Relaxed structures from a DFT study of IrF adsorbed on Ir(111)

They can include metastable forms and reference structures, such as a clean host or a free molecule. Learned potentials proposed many of the starting structures, and made any amorphous part.

A slab (FIr97), relaxed in rev-vdW-DF2 with the first 64 atoms held:
98
Lattice="10.9144 0 0 -5.4572 9.4522 0 0 0 27.5" pbc="T T F"
Ir 1.364 0.788 6
Ir 4.093 0.788 6
Ir 6.822 0.788 6
Ir 9.55 0.788 6
Ir 0 3.151 6
Ir 2.729 3.151 6
Ir 5.457 3.151 6
Ir 8.186 3.151 6
Ir -1.364 5.514 6
Ir 1.364 5.514 6
Ir 4.093 5.514 6
Ir 6.822 5.514 6
Ir -2.729 7.877 6
Ir 0 7.877 6
Ir 2.729 7.877 6
Ir 5.457 7.877 6
Ir 0 0 8.228
Ir 2.729 0 8.228
Ir 5.457 0 8.228
Ir 8.186 0 8.228
Ir -1.364 2.363 8.228
Ir 1.364 2.363 8.228
Ir 4.093 2.363 8.228
Ir 6.822 2.363 8.228
Ir -2.729 4.726 8.228
Ir 0 4.726 8.228
Ir 2.729 4.726 8.228
Ir 5.457 4.726 8.228
Ir -4.093 7.089 8.228
Ir -1.364 7.089 8.228
Ir 1.364 7.089 8.228
Ir 4.093 7.089 8.228
Ir 0 1.575 10.456
Ir 2.729 1.575 10.456
Ir 5.457 1.575 10.456
Ir 8.186 1.575 10.456
Ir -1.364 3.938 10.456
Ir 1.364 3.938 10.456
Ir 4.093 3.938 10.456
Ir 6.822 3.938 10.456
Ir -2.729 6.301 10.456
Ir 0 6.301 10.456
Ir 2.729 6.301 10.456
Ir 5.457 6.301 10.456
Ir -4.093 8.665 10.456
Ir -1.364 8.665 10.456
Ir 1.364 8.665 10.456
Ir 4.093 8.665 10.456
Ir 1.364 0.788 12.684
Ir 4.093 0.788 12.684
Ir 6.822 0.788 12.684
Ir 9.55 0.788 12.684
Ir 0 3.151 12.684
Ir 2.729 3.151 12.684
Ir 5.457 3.151 12.684
Ir 8.186 3.151 12.684
Ir -1.364 5.514 12.684
Ir 1.364 5.514 12.684
Ir 4.093 5.514 12.684
Ir 6.822 5.514 12.684
Ir -2.729 7.877 12.684
Ir 0 7.877 12.684
Ir 2.729 7.877 12.684
Ir 5.457 7.877 12.684
Ir 5.466 0.016 14.921
Ir 8.189 0.014 14.915
Ir 1.366 2.363 14.902
Ir 4.112 2.358 14.916
Ir 6.825 2.361 14.894
Ir 9.54 2.353 14.915
Ir -0.005 4.721 14.892
Ir 2.736 4.722 14.895
Ir 5.471 4.712 14.916
Ir 8.176 4.711 14.921
Ir -4.089 7.086 14.892
Ir -1.363 7.089 14.898
Ir 1.367 7.096 14.892
Ir 4.094 7.088 14.903
Ir -5.45 9.448 14.893
Ir -2.724 9.45 14.892
Ir 0.026 1.567 17.083
Ir 2.727 1.564 17.08
Ir -1.322 3.947 17.081
Ir 1.371 3.939 17.083
Ir 4.066 3.954 17.081
Ir -2.716 6.305 17.082
Ir 0.01 6.296 17.081
Ir 2.731 6.296 17.083
Ir 5.466 6.309 17.08
Ir 1.378 8.623 17.081
Ir 4.113 8.646 17.083
Ir -4.079 8.656 17.084
Ir -1.362 8.652 17.082
Ir 5.381 1.525 17.154
Ir 8.287 1.517 17.151
Ir 6.828 4.029 17.154
Ir 6.839 2.353 18.947
F 6.848 2.336 20.823

A slab (FIr97), relaxed in rev-vdW-DF2 with the first 64 atoms held:
98
Lattice="10.9144 0 0 -5.4572 9.4522 0 0 0 27.5" pbc="T T F"
Ir 1.364 0.788 6
Ir 4.093 0.788 6
Ir 6.822 0.788 6
Ir 9.55 0.788 6
Ir 0 3.151 6
Ir 2.729 3.151 6
Ir 5.457 3.151 6
Ir 8.186 3.151 6
Ir -1.364 5.514 6
Ir 1.364 5.514 6
Ir 4.093 5.514 6
Ir 6.822 5.514 6
Ir -2.729 7.877 6
Ir 0 7.877 6
Ir 2.729 7.877 6
Ir 5.457 7.877 6
Ir 0 0 8.228
Ir 2.729 0 8.228
Ir 5.457 0 8.228
Ir 8.186 0 8.228
Ir -1.364 2.363 8.228
Ir 1.364 2.363 8.228
Ir 4.093 2.363 8.228
Ir 6.822 2.363 8.228
Ir -2.729 4.726 8.228
Ir 0 4.726 8.228
Ir 2.729 4.726 8.228
Ir 5.457 4.726 8.228
Ir -4.093 7.089 8.228
Ir -1.364 7.089 8.228
Ir 1.364 7.089 8.228
Ir 4.093 7.089 8.228
Ir 0 1.575 10.456
Ir 2.729 1.575 10.456
Ir 5.457 1.575 10.456
Ir 8.186 1.575 10.456
Ir -1.364 3.938 10.456
Ir 1.364 3.938 10.456
Ir 4.093 3.938 10.456
Ir 6.822 3.938 10.456
Ir -2.729 6.301 10.456
Ir 0 6.301 10.456
Ir 2.729 6.301 10.456
Ir 5.457 6.301 10.456
Ir -4.093 8.665 10.456
Ir -1.364 8.665 10.456
Ir 1.364 8.665 10.456
Ir 4.093 8.665 10.456
Ir 1.364 0.788 12.684
Ir 4.093 0.788 12.684
Ir 6.822 0.788 12.684
Ir 9.55 0.788 12.684
Ir 0 3.151 12.684
Ir 2.729 3.151 12.684
Ir 5.457 3.151 12.684
Ir 8.186 3.151 12.684
Ir -1.364 5.514 12.684
Ir 1.364 5.514 12.684
Ir 4.093 5.514 12.684
Ir 6.822 5.514 12.684
Ir -2.729 7.877 12.684
Ir 0 7.877 12.684
Ir 2.729 7.877 12.684
Ir 5.457 7.877 12.684
Ir -1.363 2.362 14.892
Ir 1.367 2.363 14.896
Ir 4.099 2.357 14.898
Ir 6.822 2.357 14.903
Ir -2.723 4.729 14.903
Ir 0.005 4.741 14.908
Ir 2.73 4.727 14.899
Ir 5.459 4.725 14.892
Ir -4.085 7.087 14.898
Ir -1.352 7.095 14.909
Ir 1.359 7.092 14.909
Ir 4.093 7.088 14.899
Ir -2.716 9.445 14.907
Ir 0.001 9.438 14.909
Ir 2.718 9.44 14.907
Ir -5.456 9.45 14.896
Ir 0.004 1.573 17.075
Ir 2.736 1.568 17.073
Ir 5.464 1.603 17.08
Ir 8.197 1.56 17.073
Ir -1.345 3.936 17.073
Ir 1.367 3.931 17.075
Ir 4.108 3.93 17.082
Ir 6.834 3.931 17.086
Ir -2.749 6.282 17.08
Ir 2.775 6.275 17.083
Ir 5.472 6.293 17.082
Ir -4.083 8.662 17.073
Ir 4.1 8.665 17.075
Ir 0.022 6.231 17.198
Ir -1.423 8.699 17.206
Ir 1.436 8.681 17.197
Ir -0.006 7.88 19.029
F -0.009 7.879 20.906
